Relaxed point defects in TbThAl6 (P-6m2)

Each is one defect in a periodic cell, named by the atoms that it adds and removes. Nearby atoms may have rearranged, and its site needn't be the most stable one. Unless it was free, the lattice is the bulk crystal's, which may come from another functional.

One interstitial H atom (Al12HTb2Th2), relaxed in r2SCAN with the lattice free:
17
Lattice="3.2431 5.5412 0 3.2433 -5.541 0 0 0 -9.1709" pbc="T T T"
Al 3.289 -3.921 -6.939
Al 1.41 -0.769 -6.934
Al 5.167 -0.769 -6.934
Th 3.288 1.841 -6.886
Tb 3.288 -1.791 -4.633
Al 1.347 0.816 -4.633
H 3.288 0.81 -4.633
Al 5.23 0.816 -4.633
Al 3.288 4.025 -4.633
Th 3.288 1.841 -2.38
Al 3.289 -3.921 -2.328
Al 1.41 -0.769 -2.332
Al 5.167 -0.769 -2.332
Tb 3.288 -1.809 -0.048
Al 1.402 0.811 -0.048
Al 5.175 0.811 -0.048
Al 3.288 3.998 -0.048
